Relaxed structures: amorphous SiO2/HfO2 with an oxide layer of 75% Nb and 25% Ra

Each slab has the added oxide between SiO2 below and HfO2 above. Learned potentials melted, quenched and relaxed it. DFT then relaxed only its middle, for up to 12 steps.

A slab (Hf24Nb6O113Ra2Si24), relaxed in r2SCAN:
169
Lattice="10.5 0 0 0 10.5 0 0 0 30" pbc="T T F"
O 4.412 6.795 5.311
O 7.144 5.593 5.412
O 6.762 8.245 5.45
O 9.366 8.758 5.459
O 7.743 0.365 5.644
O 1.712 7.989 5.641
O 1.966 5.513 5.846
Si 6.051 6.814 5.825
O 9.973 4.476 5.893
Si 2.872 6.86 6.031
Si 7.913 9.271 6.039
O 7.751 3.126 6.189
Si 8.308 4.665 6.215
O 5.55 1.588 6.32
Si 0.274 8.526 6.279
Si 7.18 1.645 6.519
Si 0.908 4.649 6.752
O 0.64 10.018 6.77
O 3.124 0.401 6.871
O 1.903 3.441 7.275
Si 4.538 0.977 7.438
O 5.881 6.712 7.437
O 10.245 7.582 7.478
O 8.402 5.485 7.613
O 3.268 7.054 7.609
Si 1.796 0.036 7.741
O 7.734 9.245 7.688
O 4.245 4.676 7.813
O 7.498 1.3 8.098
O 0.429 5.288 8.185
Si 4.544 6.226 8.195
Si 3.195 3.532 8.287
Si 9.655 6.299 8.263
O 5.365 10.351 8.288
O 4.045 2.17 8.396
O 1.057 1.199 8.635
Si 6.973 10.341 8.646
O 2.264 9.379 8.786
O 2.505 4.182 9.582
O 4.64 6.232 9.828
O 9.364 6.639 9.798
O 7.323 10.268 10.18
Si 0.915 1.252 10.331
Si 2.133 9.045 10.348
O 1.111 7.809 10.598
O 9.929 1.624 10.856
O 1.388 10.327 10.95
Si 10.081 7.466 10.991
O 3.606 8.761 10.978
O 2.014 2.225 11.079
Si 2.295 3.809 11.119
O 9.083 8.697 11.245
Si 4.765 5.502 11.293
O 6.234 4.852 11.388
Si 7.615 9.315 11.442
O 6.349 8.314 11.461
O 3.69 4.361 11.752
O 1.033 4.495 11.848
O 8.85 4.475 11.752
O 7.341 2.453 11.894
Si 4.796 8.275 11.966
Si 7.35 4.03 12.212
O 10.141 6.631 12.373
O 4.558 6.719 12.368
Nb 8.839 1.383 12.543
Si 10.163 5.022 12.505
O 7.79 10.279 12.738
O 0.075 0.58 13.192
O 4.818 9.234 13.255
O 2.803 0.416 13.637
O 7.186 4.376 13.804
O 10.024 4.591 14.069
Si 1.306 0.735 14.177
O 8.748 2.146 14.165
Si 4.024 10.102 14.334
O 2.323 5.002 14.644
O 1.227 2.195 14.932
O 4.972 0.695 15.057
O 1.088 10.03 15.286
Nb 8.219 4.757 15.398
Nb 1.092 4.073 15.459
O 3.512 9.037 15.475
O 7.388 6.247 15.722
Ra 9.012 0.34 16.181
Ra 4.361 5.732 16.208
O 9.391 8.148 16.291
O 10.065 5.257 16.352
O 4.889 3.141 16.527
Nb 4.955 1.393 16.833
Nb 2.088 9.376 16.781
O 7.653 3.824 16.937
O 1.844 4.025 17.139
O 1.672 7.508 17.113
O 3.321 0.435 17.322
O 6.58 0.537 17.279
Nb 10.036 6.962 17.391
O 0.8 10.418 17.724
O 8.62 6.313 18.562
O 8.285 2.027 18.933
Hf 7.096 3.767 18.924
O 3.22 5.712 18.906
O 6.037 5.687 18.935
O 0.05 8.204 18.882
O 5.724 2.193 18.95
O 3.128 2.372 18.99
O 0.614 5.662 18.998
O 2.754 9.13 18.972
O 8.213 9.223 18.974
O 0.591 2.313 19.068
O 5.692 9.065 19.081
Hf 1.952 0.725 19.182
Hf 7.065 0.384 19.34
Hf 1.901 3.993 19.258
Hf 1.94 7.307 19.38
Hf 7.096 7.512 19.399
O 8.584 4.092 20.288
Hf 9.676 2.207 20.459
Hf 4.589 5.649 20.502
Hf 9.756 5.75 20.519
Hf 9.695 9.166 20.498
Hf 4.462 2.284 20.565
Hf 4.36 9.201 20.553
O 3.37 0.484 20.68
O 0.639 0.293 20.783
O 8.606 0.421 20.783
O 3.334 4.024 20.813
O 3.404 7.405 20.799
O 8.543 7.431 20.85
O 5.901 3.904 20.893
O 5.852 0.443 20.978
O 0.572 3.995 20.971
O 0.688 7.379 21.041
O 5.891 7.361 21.012
O 4.732 2.173 22.645
O 9.986 2.172 22.621
O 4.732 5.672 22.643
O 9.985 5.671 22.62
O 4.731 9.172 22.644
O 9.985 9.171 22.621
O 2.014 2.165 22.83
O 7.259 2.174 22.828
O 2.013 5.667 22.827
O 7.259 5.672 22.829
O 2.014 9.168 22.83
O 7.257 9.173 22.831
Hf 0.9 0.417 23.108
Hf 6.144 0.423 23.126
Hf 0.9 3.916 23.106
Hf 6.144 3.922 23.127
Hf 0.899 7.417 23.106
Hf 6.144 7.421 23.126
Hf 3.48 2.166 24.228
Hf 8.736 2.171 24.208
Hf 3.479 5.666 24.225
Hf 8.736 5.67 24.208
Hf 3.48 9.166 24.227
Hf 8.736 9.171 24.208
O 2.331 0.416 24.648
O 4.775 0.42 24.6
O 7.588 0.424 24.643
O 10.027 0.421 24.576
O 2.332 3.917 24.643
O 4.775 3.92 24.602
O 7.59 3.923 24.644
O 10.03 3.918 24.576
O 2.332 7.416 24.644
O 4.775 7.418 24.601
O 7.59 7.421 24.642
O 10.029 7.422 24.575

A slab (Hf24Nb6O113Ra2Si24), relaxed in r2SCAN:
169
Lattice="10.5 0 0 0 10.5 0 0 0 30" pbc="T T F"
O 4.008 6.889 5.269
O 0.987 2.714 5.407
O 1.86 5.415 5.395
O 1.375 8.033 5.453
O 0.278 0.039 5.6
O 5.607 4.732 5.639
O 6.736 7.254 5.654
O 9.162 8.438 5.807
Si 2.464 6.873 5.866
O 5.872 1.86 5.99
Si 0.933 4.253 6.029
Si 5.41 6.345 5.963
O 9.908 4.815 6.134
Si 0.179 8.973 6.106
Si 1.073 1.298 6.259
O 6.916 9.828 6.253
Si 7.649 8.38 6.445
O 2.594 0.757 6.48
Si 6.163 3.413 6.457
O 7.766 3.491 6.475
Si 6.219 0.589 6.987
Si 8.824 4.387 7.275
O 2.664 7.051 7.486
O 1.383 4.031 7.558
O 5.21 6.527 7.562
O 4.829 0.07 7.683
O 0.377 8.959 7.704
O 0.527 1.597 7.789
Si 3.307 0.58 7.935
O 5.564 3.476 7.957
O 8.032 5.595 7.955
O 7.292 1.156 8.099
O 7.77 8.082 8.055
Si 3.836 6.4 8.413
Si 0.557 3.048 8.537
O 9.531 3.603 8.515
O 3.46 4.846 8.536
O 3.392 2.081 8.557
Si 4.21 3.451 8.821
O 2.446 10.055 8.897
Si 7.885 6.8 9.02
Si 1.083 9.27 9.096
O 4.045 7.291 9.714
Si 7.439 0.997 9.766
O 9.211 6.9 9.926
O 0.201 10.318 9.915
O 6.63 6.629 10.014
O 1.139 7.921 9.996
O 0.667 2.644 10.095
O 8.213 10.164 10.321
O 8.371 2.234 10.382
O 4.557 3.564 10.417
O 5.973 0.712 10.474
Si 5.28 7.132 10.762
Si 10.386 7.407 10.899
Si 9.866 2.412 11.096
Si 9.638 10.144 11.09
O 5.581 8.597 11.376
O 2.381 4.544 11.452
Si 4.024 4.444 11.696
O 4.762 5.926 11.708
Si 5.526 10.199 11.702
O 0.346 6.204 11.831
O 9.857 8.694 11.796
O 9.922 1.004 11.97
O 3.969 0.006 12.142
O 10.162 3.69 12.073
Si 0.961 4.76 12.221
O 6.446 10.475 13.009
O 4.417 3.787 13.105
O 2.951 8.457 13.569
Si 3.297 10.058 13.554
O 1.87 0.315 13.816
O 1.316 4.78 13.761
O 7.995 1.569 14.355
O 7.186 4.28 14.481
O 4.158 6.088 14.572
O 4.404 10.303 14.741
Nb 6.192 0.649 14.838
O 0.089 2.65 14.873
Nb 8.553 3.204 14.953
Hf 4.963 4.231 14.992
Nb 3.093 7.42 15.163
Nb 0.745 0.909 15.252
O 5.473 2.241 15.286
Hf 1.159 4.496 15.679
O 1.633 6.454 15.876
O 3.203 3.81 15.997
O 9.577 4.883 15.958
O 2.196 9.103 16.187
O 9.897 0.151 16.32
O 6.994 0.07 16.421
O 1.904 1.45 16.439
O 5.918 5.16 16.64
O 4.362 7.803 16.568
O 8.116 2.831 16.771
O 7.705 6.987 17.236
Hf 7.957 5.072 17.327
Ra 10.32 7.9 17.335
O 1.204 3.893 17.613
Hf 8.383 0.893 17.715
Nb 3.361 9.286 17.709
Hf 2.98 2.624 17.783
Hf 5.638 6.751 17.924
O 3.485 0.571 18.129
O 4.748 2.931 18.579
O 4.096 5.934 18.82
O 5.075 8.731 18.756
O 9.319 5.099 18.937
O 2.151 8.71 18.902
O 8.861 9.659 18.869
O 9.681 2.014 19.033
O 6.809 5.44 19.128
O 7.109 1.497 19.184
Hf 0.509 3.834 19.481
O 2.054 2.54 19.576
Hf 5.426 2.342 20.246
O 1.591 5.286 20.235
O 7.079 7.757 20.475
Hf 8.126 5.338 20.593
Hf 3.471 5.58 20.624
Ra 1.87 0.214 20.716
Hf 8.504 1.913 20.669
Hf 5.481 9.036 20.678
Nb 8.56 9.021 20.661
O 7.103 3.465 20.841
O 4.632 0.435 21.033
O 7.129 10.264 20.975
O 9.622 3.723 21.139
O 9.496 7.362 21.098
O 9.665 0.217 21.229
O 4.41 3.864 21.172
O 4.394 7.362 21.23
O 3.122 2.033 22.843
O 8.373 2.036 22.831
O 3.122 5.532 22.843
O 8.376 5.538 22.828
O 3.119 9.04 22.843
O 8.373 9.046 22.828
O 0.404 2.037 23.034
O 5.651 2.034 23.037
O 0.405 5.534 23.03
O 5.651 5.537 23.029
O 0.402 9.038 23.036
O 5.648 9.037 23.03
Hf 4.534 0.286 23.326
Hf 9.788 0.289 23.316
Hf 4.537 3.785 23.323
Hf 9.79 3.785 23.314
Hf 4.536 7.286 23.323
Hf 9.792 7.286 23.312
Hf 1.874 2.034 24.429
Hf 7.128 2.035 24.419
Hf 1.873 5.532 24.427
Hf 7.127 5.537 24.413
Hf 1.872 9.035 24.429
Hf 7.125 9.037 24.415
O 0.726 0.287 24.85
O 3.17 0.285 24.804
O 5.98 0.284 24.848
O 8.422 0.289 24.792
O 0.726 3.786 24.85
O 3.171 3.781 24.799
O 5.981 3.789 24.844
O 8.421 3.787 24.784
O 0.729 7.283 24.844
O 3.171 7.284 24.799
O 5.982 7.288 24.843
O 8.423 7.289 24.781

A slab (Hf24Nb6O113Ra2Si24), relaxed in r2SCAN:
169
Lattice="10.5 0 0 0 10.5 0 0 0 30" pbc="T T F"
O 7.545 0.778 5.287
O 10.329 0.141 5.403
O 1.851 8.677 5.515
O 4.796 1.503 5.631
O 2.401 5.958 5.733
O 2.276 0.732 5.781
O 6.737 3.185 5.799
Si 8.825 0.057 6.016
Si 6.364 1.635 6.044
O 4.416 7.71 6.016
O 8.548 8.969 6.011
Si 1.202 10.078 6.109
O 6.147 5.694 6.211
Si 2.773 7.508 6.169
O 2.776 3.269 6.291
Si 3.366 1.736 6.398
O 0.393 4.509 6.747
Si 2.027 4.667 6.701
Si 6.69 4.343 6.912
O 9.346 6.672 6.952
Si 5.548 6.995 6.973
Si 8.456 7.984 7.277
O 8.913 0.657 7.548
O 8.212 4.478 7.455
O 6.854 7.806 7.485
O 6.475 1.238 7.627
Si 9.656 5.201 7.563
O 0.888 9.844 7.699
O 2.497 7.604 7.768
O 3.584 1.217 7.914
O 5.593 3.934 8.054
O 2.55 5.073 8.189
O 4.798 6.534 8.333
Si 7.773 1.135 8.61
O 9.142 8.653 8.581
Si 3.217 6.475 8.679
Si 0.05 9.358 9.001
O 10.115 5.268 9.11
Si 3.808 1.35 9.536
O 8.197 2.424 9.475
Si 5.469 3.73 9.63
O 7.515 10.499 9.771
O 5.199 2.149 9.875
O 10.104 0.089 9.966
O 4.171 4.513 10.036
O 0.749 8.328 10.061
O 2.627 2.175 10.336
O 2.916 6.528 10.312
O 6.763 4.321 10.388
O 3.916 10.437 10.354
Si 10.377 5.016 10.658
Si 7.93 3.289 10.841
O 1.383 4.5 10.752
Si 8.742 10.175 10.792
Si 2.919 4.981 10.906
O 9.333 3.953 11.246
O 8.928 8.634 11.298
Si 10.401 7.937 11.412
O 10.196 6.353 11.527
Si 2.686 2.538 11.953
Si 4.052 10.425 11.995
O 8.744 0.532 12.131
O 7.341 2.597 12.168
O 3.232 4.071 12.249
O 5.53 10.016 12.491
O 3.706 1.427 12.554
O 1.254 2.389 12.683
O 2.994 9.399 12.686
O 0.6 8.372 12.801
Nb 7.982 1.46 13.586
Si 1.698 9.226 13.639
O 5.609 7.517 13.678
O 1.031 0.145 13.998
Si 0.754 1.717 14.061
Nb 6.009 9.252 14.221
O 6.161 1.571 14.308
O 9.667 1.901 14.251
O 5.439 4.864 14.395
O 7.76 10.157 14.406
O 7.838 3.408 14.92
O 1.905 8.52 15.073
Nb 5.734 3.191 15.181
O 1.346 2.427 15.373
Nb 5.688 6.521 15.425
O 4.039 2.503 15.525
O 4.721 9.638 15.464
O 6.894 8.043 15.694
O 4.089 7.001 16.116
Ra 9.456 8.058 16.141
Nb 8.325 3.656 16.743
O 6.67 5.536 16.732
Hf 3.092 8.795 16.706
Nb 2.615 2.474 16.792
O 2.598 0.309 16.896
O 6.389 2.996 16.932
O 9.566 5.077 16.891
O 2.661 4.228 17.217
O 8.966 2.054 17.464
Ra 6.273 0.41 17.587
O 2.001 7.548 17.973
O 4.015 2.005 18.307
O 8.579 9.73 18.335
O 1.231 2.001 18.454
O 4.165 9.518 18.479
O 4.754 7.011 18.603
O 8.126 7.01 18.552
O 8.002 4.322 18.706
O 4.724 4.553 18.739
Hf 3.017 5.758 18.736
O 1.053 9.873 18.789
Hf 9.96 0.58 18.896
Hf 6.362 5.815 18.936
Hf 2.79 0.515 19.042
O 1.053 4.974 18.956
Hf 9.677 5.643 18.957
O 6.351 2 19.918
O 10.089 7.322 20.031
Hf 4.592 3.087 20.089
Hf 1.318 8.32 20.127
Hf 8.126 8.527 20.055
O 9.758 2.059 20.204
Hf 1.166 3.284 20.154
Hf 4.722 8.362 20.151
Hf 7.949 3.056 20.296
O 2.903 7.141 20.37
O 6.46 7.204 20.423
O 6.395 9.681 20.447
O 2.801 1.975 20.512
O 2.903 4.484 20.529
O 9.733 4.521 20.639
O 9.735 9.88 20.619
O 6.392 4.5 20.653
O 2.898 9.722 20.658
O 1.105 3.365 22.268
O 4.606 3.365 22.266
O 8.109 3.367 22.264
O 1.098 8.616 22.261
O 4.607 8.615 22.261
O 8.117 8.617 22.261
O 1.105 0.643 22.455
O 4.607 0.64 22.457
O 8.108 0.643 22.452
O 1.104 5.891 22.457
O 4.605 5.89 22.458
O 8.106 5.893 22.453
Hf 6.356 4.777 22.748
Hf 9.854 4.774 22.749
Hf 2.854 10.029 22.744
Hf 6.359 10.028 22.743
Hf 9.857 10.024 22.746
Hf 2.853 4.776 22.751
Hf 4.607 2.112 23.848
Hf 8.108 2.11 23.846
Hf 1.103 7.363 23.845
Hf 4.606 7.362 23.845
Hf 8.108 7.362 23.844
Hf 1.105 2.109 23.851
O 2.856 3.405 24.224
O 6.358 3.404 24.219
O 9.852 3.402 24.222
O 2.852 8.655 24.212
O 6.359 8.655 24.213
O 9.857 8.654 24.224
O 2.856 0.963 24.272
O 6.357 0.963 24.271
O 9.856 0.959 24.273
O 2.854 6.216 24.273
O 6.356 6.215 24.271
O 9.853 6.211 24.273

A slab (Hf24Nb6O113Ra2Si24), relaxed in r2SCAN:
169
Lattice="10.5 0 0 0 10.5 0 0 0 30" pbc="T T F"
O 3.939 5.173 5.335
O 6.318 6.711 5.312
O 8.316 8.392 5.491
O 9.181 1.003 5.632
O 1.421 1.264 5.566
O 1.202 4.577 5.63
O 3.978 0.631 5.767
O 8.992 4.563 5.829
O 10.44 6.802 5.838
O 5.67 9.144 5.799
O 0.269 9.429 5.767
O 6.534 1.057 5.991
Si 5.37 5.598 6.004
Si 0.126 0.5 6.149
Si 6.825 8.054 6.073
O 6.305 4.277 6.16
Si 2.709 4.539 6.223
Si 9.786 8.22 6.197
Si 10.389 5.257 6.311
Si 5.329 0.082 6.441
Si 2.78 1.459 6.435
O 3.137 3.019 6.52
Si 7.97 1.132 6.714
Si 7.769 4.099 6.819
O 8.038 2.604 7.349
O 4.993 6.322 7.404
O 2.613 5.385 7.607
O 7.034 8.044 7.702
O 0.086 0.824 7.762
O 9.595 8.329 7.812
O 8.042 10.459 7.825
O 2.591 0.856 7.936
O 10.423 5.112 7.946
O 5.168 0.045 8.064
O 7.86 4.992 8.168
Si 3.793 6.082 8.447
Si 8.206 8.943 8.391
Si 1.27 0.757 8.863
Si 9.235 4.966 9.038
O 3.456 7.543 9.075
Si 5.029 0.373 9.634
O 1.347 9.87 9.65
O 9.463 3.598 9.837
O 3.723 5.102 9.78
O 1.35 1.993 9.893
O 8.384 8.904 9.998
O 3.994 1.536 10.055
O 6.46 0.849 10.217
O 9.385 6.103 10.187
O 9.195 1.041 10.329
O 4.586 9.54 10.384
Si 3.824 8.139 10.545
Si 2.646 1.833 10.905
Si 9.466 2.515 10.986
Si 7.734 0.949 11.154
Si 3.646 4.624 11.345
O 4.865 7.177 11.266
Si 1.523 9.7 11.26
O 7.151 6.1 11.384
O 2.484 8.412 11.441
Si 8.992 9.105 11.521
O 2.846 3.247 11.577
Si 8.698 6.253 11.65
O 5.225 4.527 11.716
O 2.259 0.55 11.837
O 7.989 2.437 11.812
O 0.023 9.554 11.809
Si 5.713 6.053 12.057
O 0.043 2.709 12.188
O 7.946 10.191 12.157
O 8.952 7.697 12.29
O 3.074 5.546 12.577
O 9.159 5.154 12.746
O 5.529 6.269 13.632
Nb 9.909 3.719 13.694
O 3.985 3.508 14.266
Nb 3.965 5.242 14.348
O 0.712 4.402 14.669
O 8.864 2.798 14.911
O 2.596 5.721 15.632
O 1.593 9.799 15.741
O 5.418 5.091 15.894
O 6.015 9.993 15.98
Ra 5.551 2.195 16.164
O 1.066 2.386 16.177
Nb 1.657 4.281 16.657
Nb 1.606 0.601 16.907
Hf 9.425 2.461 16.865
O 7.396 7.375 16.947
O 4.93 7.482 17.116
O 3.444 0.877 17.239
O 3.285 3.622 17.152
O 10.266 4.259 17.347
Nb 6.34 5.797 17.304
Nb 6.105 8.894 17.332
O 7.594 4.312 17.432
O 10.182 0.68 17.455
Ra 2.397 7.759 17.461
O 7.805 1.518 17.626
O 1.932 5.293 18.41
O 1.851 10.067 18.69
O 5.013 5.438 18.792
O 7.417 9.293 18.87
O 4.896 9.671 18.862
Hf 8.796 0.545 19.122
O 2.113 2.387 19.091
O 4.78 2.417 19.135
O 9.97 6.188 19.141
O 9.639 2.543 19.158
Hf 8.839 4.492 19.169
O 7.411 6.153 19.201
O 9.913 9.301 19.194
Hf 3.426 4.064 19.254
Hf 3.463 0.74 19.357
Hf 8.702 7.739 19.625
O 1.906 7.706 20.262
O 7.293 3.965 20.41
O 7.227 0.79 20.469
Hf 0.766 2.455 20.602
Hf 0.932 5.991 20.581
Hf 5.936 6.026 20.629
Hf 6.024 9.442 20.596
Hf 0.929 9.473 20.565
Hf 6.078 2.449 20.668
O 2.055 4.276 20.786
O 2.057 0.681 20.927
O 9.995 0.727 20.957
O 10.003 4.287 20.995
O 4.804 7.676 20.992
O 7.288 7.834 21.02
O 4.738 0.631 21.076
O 4.739 4.262 21.064
O 10.02 7.703 21.163
O 0.643 2.46 22.716
O 5.894 2.461 22.718
O 0.644 5.97 22.714
O 5.894 5.966 22.718
O 0.645 9.467 22.715
O 5.894 9.467 22.718
O 3.366 2.47 22.912
O 8.616 2.471 22.912
O 3.367 5.97 22.913
O 8.615 5.97 22.91
O 3.366 9.469 22.911
O 8.618 9.469 22.911
Hf 4.482 0.72 23.201
Hf 9.732 0.72 23.199
Hf 4.481 4.22 23.204
Hf 9.729 4.221 23.201
Hf 4.481 7.721 23.201
Hf 9.732 7.72 23.199
Hf 1.896 2.467 24.3
Hf 7.146 2.467 24.302
Hf 1.895 5.969 24.3
Hf 7.146 5.969 24.302
Hf 1.896 9.468 24.3
Hf 7.148 9.468 24.301
O 0.603 0.72 24.672
O 3.043 0.719 24.725
O 5.854 0.72 24.674
O 8.294 0.719 24.724
O 0.603 4.221 24.67
O 3.044 4.219 24.728
O 5.853 4.219 24.676
O 8.294 4.221 24.728
O 0.602 7.721 24.672
O 3.044 7.719 24.726
O 5.853 7.723 24.674
O 8.295 7.718 24.726

A slab (Hf24Nb6O113Ra2Si24), relaxed in r2SCAN:
169
Lattice="10.5 0 0 0 10.5 0 0 0 30" pbc="T T F"
O 1.486 5.811 5.184
O 2.027 2.975 5.44
O 1.448 0.438 5.478
O 0.643 8.482 5.54
O 9.312 0.175 5.859
O 3.98 1.221 5.855
O 10.128 4.132 5.937
Si 1.259 4.335 5.897
O 6.756 0.891 6.021
Si 1.515 7.2 6.093
O 5.111 9.277 6.102
Si 0.287 9.986 6.1
Si 2.407 1.551 6.174
O 3.102 7.544 6.307
Si 5.26 0.381 6.426
Si 8.188 0.898 6.833
Si 4.492 8.036 6.985
O 7.865 5.227 7.114
O 8.543 2.497 7.16
Si 9.067 4.085 7.192
O 5.612 6.841 7.181
O 1.867 4.511 7.401
O 0.76 6.857 7.499
O 0.387 9.993 7.723
O 2.063 1.444 7.804
O 5.217 0.581 8.027
Si 6.961 6.324 7.979
O 8.077 10.421 8.178
Si 0.943 5.465 8.32
O 10.018 4.666 8.443
O 7.754 7.709 8.412
O 4.125 8.691 8.442
Si 0.948 0.635 8.724
Si 7.728 9.158 9.133
Si 4.861 9.972 9.135
O 10.348 1.694 9.299
O 6.749 5.497 9.351
O 1.593 5.852 9.693
O 6.254 9.392 9.727
O 8.228 3.244 9.975
O 1.482 10.261 9.974
O 4.171 0.152 10.431
Si 7.076 4.328 10.431
O 8.76 9.14 10.367
Si 9.597 2.515 10.494
O 5.605 3.614 10.579
O 3.981 5.793 10.828
O 2.844 3.457 10.854
Si 2.451 6.338 10.957
O 2.427 7.938 11.028
O 0.168 3.517 11.185
Si 4.258 4.227 11.224
Si 1.626 9.33 11.285
O 9.15 1.464 11.65
O 7.602 4.903 11.827
Si 1.586 3.873 11.856
Si 9.161 8.689 11.858
O 0.24 8.955 11.976
Si 4.055 10.478 12.044
O 1.724 5.484 12.149
O 8.782 7.198 12.221
O 2.495 10.181 12.353
O 6.21 6.978 12.493
O 4.964 9.253 12.532
O 4.354 4.055 12.837
Si 7.62 6.188 12.839
O 4.473 1.287 12.916
O 8.534 9.761 12.968
Si 9.028 0.853 13.116
O 1.856 3.064 13.241
Si 5.338 7.947 13.409
Nb 3.623 2.657 13.934
O 10.382 0.985 13.983
O 7.792 1.326 14.045
O 4.068 7.207 14.072
O 7.796 5.884 14.357
O 6.258 8.558 14.625
Nb 7.154 10.223 14.963
O 2.631 1.453 15.183
O 2.072 5.231 15.309
O 4.515 3.416 15.356
Nb 0.842 1.239 15.621
Nb 3.075 6.696 15.648
O 1.962 8.164 15.739
O 5.933 0.579 16.072
O 8.399 9.674 16.052
O 0.324 2.841 16.458
O 0.573 10.285 16.648
O 4.533 6.029 16.736
O 10.241 6.432 16.733
Ra 7.504 6.835 16.706
Nb 4.86 4.079 17.137
Hf 0.947 4.822 17.104
O 6.626 4.301 17.222
Hf 0.647 8.149 17.297
O 2.098 6.53 17.692
O 4.68 2.284 17.838
O 3.731 9.908 17.79
Nb 5.376 0.166 17.892
O 2.761 4.064 17.909
O 6.46 9.119 18.235
Ra 8.536 2.881 18.393
O 0.015 4.561 18.867
O 9.434 8.22 18.919
O 6.919 0.93 19.048
O 1.416 8.627 19.031
O 9.591 0.645 19.218
O 4.769 4.555 19.259
Hf 3.358 2.667 19.501
Hf 3.126 5.957 19.482
O 4.047 7.812 19.489
Hf 8.192 9.732 19.453
O 4.501 0.745 19.696
O 1.953 1.237 19.705
Hf 2.969 9.709 19.827
O 2.305 4.111 20.441
O 6.76 6.355 20.496
O 1.564 6.482 20.593
Hf 0.201 8.008 20.712
Hf 0.269 0.847 20.806
O 7.002 2.962 20.794
Hf 0.398 4.661 20.84
Hf 5.89 4.643 20.945
Hf 5.531 7.928 20.885
O 6.768 9.641 20.928
Hf 6.012 1.208 20.953
O 10.04 2.754 21.192
O 1.458 9.664 21.212
O 4.464 2.704 21.281
O 9.664 6.247 21.328
O 9.408 9.667 21.271
O 4.322 6.113 21.358
O 4.197 9.497 21.424
O 5.505 0.95 22.984
O 0.252 0.959 22.972
O 0.254 4.457 22.975
O 5.509 4.452 22.981
O 5.509 7.944 22.987
O 0.256 7.953 22.976
O 2.978 0.945 23.168
O 8.225 0.96 23.175
O 2.979 4.444 23.169
O 8.227 4.462 23.18
O 2.983 7.943 23.175
O 8.227 7.956 23.179
Hf 4.095 2.696 23.461
Hf 9.34 2.709 23.46
Hf 4.097 6.193 23.465
Hf 9.342 6.208 23.465
Hf 4.095 9.696 23.466
Hf 9.34 9.709 23.459
Hf 1.505 0.947 24.556
Hf 6.756 0.955 24.569
Hf 1.506 4.445 24.559
Hf 6.756 4.455 24.571
Hf 1.507 7.945 24.56
Hf 6.758 7.952 24.573
O 0.212 2.704 24.932
O 5.462 2.704 24.938
O 0.21 6.203 24.938
O 5.459 6.196 24.946
O 0.209 9.708 24.93
O 5.459 9.702 24.945
O 2.654 2.693 24.982
O 7.905 2.706 24.991
O 2.651 6.192 24.983
O 7.904 6.208 24.997
O 2.65 9.695 24.983
O 7.902 9.706 24.988
